Relaxed point defects in Bi2ZrO5 (Pnma)

Each is one defect in a periodic cell, named by the atoms that it adds and removes. Nearby atoms may have rearranged, and its site needn't be the most stable one. Unless it was free, the lattice is the bulk crystal's, which may come from another functional.

One interstitial Zn atom (Bi32O80ZnZr16, charge +2), loosely relaxed in r2SCAN:
129
Lattice="0 0 -12.5603 9.943 6.8454 -6.2801 9.943 -6.8454 -6.2801" pbc="T T T"
Bi 16.632 -0.036 -21.996
O 14.868 1.682 -21.454
O 19.186 -0.258 -21.134
O 14.13 -3.235 -19.761
O 14.081 -0.247 -19.803
O 16.954 1.712 -19.808
O 14.057 3.608 -19.819
O 16.84 -1.661 -19.582
Zr 14.857 1.685 -19.246
Bi 11.708 -0.109 -18.757
Bi 11.697 3.3 -18.772
Bi 11.674 -3.51 -18.686
Zr 15.007 -1.733 -18.443
O 10.037 5.083 -18.402
O 10.028 -1.765 -18.31
Bi 17.878 0.257 -18.321
O 13.066 1.645 -18.009
O 12.908 -1.713 -17.77
O 15.731 0.219 -17.826
O 7.886 -1.721 -16.76
O 10.79 0.191 -16.681
O 10.855 3.169 -16.716
O 7.922 5.118 -16.747
O 8.122 -5.188 -16.61
O 10.829 -3.636 -16.623
O 8.099 1.694 -16.548
Zr 10.068 5.121 -16.281
O 15.014 -1.776 -16.148
Zr 9.963 -1.708 -16.103
Bi 6.697 -3.442 -15.865
Bi 6.675 -0.026 -15.802
Bi 6.745 3.384 -15.796
Bi 13.198 0.051 -15.603
Bi 13.177 3.463 -15.585
Bi 13.128 -3.346 -15.548
Zr 9.941 -5.181 -15.315
Bi 16.628 -0.286 -15.306
Zr 9.929 1.7 -15.318
O 4.936 1.693 -15.156
O 14.86 1.775 -15.123
O 11.817 5.174 -14.916
O 9.078 -3.254 -14.779
O 11.796 -1.655 -14.84
O 9.219 3.635 -14.829
O 11.99 -5.17 -14.664
O 9.116 -0.239 -14.748
O 19.045 -0.155 -14.667
O 11.986 1.703 -14.651
Zn 8.879 5.13 -13.672
O 4.108 -0.24 -13.558
O 14.052 -3.193 -13.478
O 6.796 -1.772 -13.479
O 16.719 -1.66 -13.476
O 14.136 -0.186 -13.534
O 7.036 1.65 -13.52
O 16.987 1.702 -13.549
O 14.026 3.662 -13.503
O 9.875 -5.109 -13.077
O 9.85 1.671 -13.038
Zr 4.943 1.644 -12.946
Zr 14.89 1.748 -12.908
Bi 8.267 -3.451 -12.738
Bi 8.208 -0.215 -12.692
Bi 1.811 -0.075 -12.572
Bi 11.651 0.034 -12.456
Bi 11.692 -3.414 -12.406
Bi 18.267 0.296 -12.428
Bi 11.68 3.438 -12.446
Zr 4.975 -1.747 -12.179
Bi 8.147 2.953 -12.183
Zr 14.927 -1.676 -12.118
O 10.003 5.164 -12.06
O 10.029 -1.689 -12.039
O 3.139 1.64 -11.732
O 13.062 1.736 -11.7
O 5.768 -3.666 -11.594
O 5.796 0.129 -11.602
O 2.926 -1.722 -11.532
O 12.879 -1.674 -11.491
O 15.764 0.231 -11.532
O 5.853 3.141 -11.535
O 7.899 -1.706 -10.469
O 0.894 0.212 -10.504
O 10.8 -3.598 -10.369
O 10.798 0.223 -10.373
O 10.746 3.239 -10.406
O 7.885 5.249 -10.36
O 8.102 -5.178 -10.286
O 8.102 1.719 -10.335
O 5.058 -1.764 -9.921
O 15 -1.684 -9.881
Zr 9.966 -1.693 -9.8
Zr 9.953 5.164 -9.776
Bi 6.622 -3.601 -9.565
Bi 6.669 -0.204 -9.469
Bi 3.23 0.038 -9.358
Bi 6.53 3.263 -9.381
Bi 13.228 -3.363 -9.25
Bi 13.198 0.021 -9.339
Bi 13.211 3.476 -9.324
Zr 9.943 -5.116 -9.003
Zr 9.959 1.727 -9.018
O 4.907 1.792 -8.873
O 11.817 5.169 -8.612
O 9.117 -3.196 -8.48
O 11.806 -1.687 -8.548
O 9.083 -0.158 -8.453
O 9.127 3.658 -8.466
O 12.001 -5.127 -8.379
O 11.998 1.739 -8.388
O 4.138 -0.163 -7.266
O 7.011 1.761 -7.306
O 6.795 -1.592 -7.198
O 9.888 -5.054 -6.759
O 9.865 1.768 -6.807
Zr 4.93 1.738 -6.625
Bi 8.211 -3.188 -6.454
Bi 8.227 0.191 -6.357
Bi 8.266 3.61 -6.421
Bi 1.643 0.058 -6.202
Zr 4.954 -1.662 -5.924
O 5.822 -3.573 -5.356
O 3.105 1.705 -5.404
O 2.899 -1.676 -5.25
O 5.8 0.242 -5.291
O 5.807 3.26 -5.28
O 0.806 0.241 -4.108
O 5.037 -1.708 -3.674
Bi 3.249 0.047 -3.118

One interstitial Zn atom (Bi32O80ZnZr16), loosely relaxed in r2SCAN:
129
Lattice="0 0 -12.5603 9.943 6.8454 -6.2801 9.943 -6.8454 -6.2801" pbc="T T T"
Bi 16.625 -0.064 -22.06
O 14.849 1.768 -21.506
O 19.031 -0.195 -20.991
O 16.976 1.745 -19.943
O 14.079 -3.176 -19.799
O 14.115 -0.151 -19.842
O 14.082 3.679 -19.82
O 16.783 -1.636 -19.636
Zr 14.902 1.76 -19.267
Bi 18.157 0.15 -18.895
Bi 11.653 0.032 -18.827
Bi 11.673 3.426 -18.742
Bi 11.679 -3.38 -18.618
Zr 14.956 -1.611 -18.462
O 10.016 -1.756 -18.341
O 10.03 5.153 -18.348
O 13.072 1.719 -18.013
O 15.824 0.329 -17.918
O 12.85 -1.604 -17.831
O 7.85 -1.659 -16.799
O 10.615 0.304 -16.814
O 10.757 3.257 -16.699
O 7.895 5.144 -16.748
O 8.064 -5.199 -16.552
O 10.801 -3.568 -16.577
O 8.076 1.758 -16.586
O 15.036 -1.523 -16.294
Zr 9.871 -1.605 -16.143
Zr 9.958 5.167 -16.099
Bi 6.667 -3.513 -15.841
Bi 6.673 -0.072 -15.785
Bi 16.627 0.122 -15.815
Bi 6.7 3.361 -15.775
Bi 13.242 0.023 -15.736
Bi 13.2 3.401 -15.577
Zr 9.91 1.743 -15.358
Zr 9.861 -5.151 -15.313
O 14.84 1.682 -15.196
O 4.885 1.77 -15.247
Bi 12.62 -3.285 -14.946
O 11.585 -1.229 -14.867
O 9.026 -3.171 -14.826
O 8.979 -0.143 -14.787
O 11.773 5.107 -14.823
O 19.072 -0.216 -14.72
O 11.986 1.765 -14.719
O 9.098 3.67 -14.745
O 11.914 -5.462 -14.6
O 14.057 -0.283 -13.58
O 4.168 -0.179 -13.574
O 7.024 1.723 -13.633
O 16.964 1.659 -13.609
O 6.804 -1.585 -13.477
O 14.063 3.558 -13.527
O 14.313 -3.348 -13.439
O 16.793 -1.776 -13.447
O 9.809 -5.029 -13.119
Zr 4.972 1.695 -13.096
O 9.859 1.737 -13.131
Zr 14.897 1.627 -12.961
Bi 8.201 -3.274 -12.746
Bi 18.16 -0.083 -12.667
Bi 8.209 0.141 -12.676
Bi 8.272 3.571 -12.662
Bi 11.694 -0.218 -12.6
Bi 1.717 -0.031 -12.536
Bi 11.682 3.222 -12.417
Bi 11.581 -3.693 -12.206
Zr 14.966 -1.799 -12.153
Zr 5 -1.651 -12.207
O 10.115 -1.852 -12.058
O 9.997 5.077 -12.04
O 5.853 -3.568 -11.664
O 13.104 1.621 -11.692
O 3.211 1.662 -11.735
O 12.884 -1.788 -11.593
O 2.92 -1.68 -11.557
O 15.762 0.142 -11.605
O 5.855 0.283 -11.628
O 5.726 3.237 -11.586
O 7.942 -1.726 -10.51
O 0.799 0.22 -10.426
O 10.757 0.196 -10.407
Zn 4.311 2.651 -10.406
O 10.792 3.216 -10.351
O 7.913 5.164 -10.445
O 8.141 -5.096 -10.306
O 10.737 -3.582 -10.157
O 8.088 1.794 -10.239
O 5.096 -1.671 -10.006
O 14.968 -1.767 -9.949
Zr 9.954 -1.663 -9.769
Zr 9.996 5.171 -9.81
Bi 6.74 -3.342 -9.576
Bi 6.693 0.084 -9.549
Bi 3.214 -0.092 -9.368
Bi 13.164 0.171 -9.421
Bi 6.869 3.612 -9.308
Bi 13.186 3.596 -9.3
Bi 13.192 -3.234 -9.24
Zr 9.902 -5.121 -8.964
Zr 9.908 1.721 -9.049
O 4.95 1.497 -8.921
O 11.798 -1.605 -8.522
O 9.032 3.654 -8.466
O 11.76 5.169 -8.531
O 12.003 -5.14 -8.36
O 9.003 -3.212 -8.411
O 9.108 -0.204 -8.447
O 12.008 1.727 -8.399
O 4.092 -0.315 -7.251
O 7.057 1.704 -7.316
O 6.818 -1.741 -7.143
O 9.881 1.765 -6.853
O 9.87 -5.119 -6.783
Zr 5.002 1.591 -6.649
Bi 8.201 -3.493 -6.385
Bi 8.2 -0.079 -6.385
Bi 1.785 -0.193 -6.296
Bi 8.246 3.322 -6.265
Zr 5.002 -1.779 -5.912
O 5.885 0.133 -5.363
O 5.815 -3.695 -5.349
O 3.258 1.44 -5.339
O 5.929 3.169 -5.269
O 2.912 -1.793 -5.248
O 0.866 0.218 -4.108
O 5.047 -1.752 -3.713
Bi 3.189 0.184 -3.192
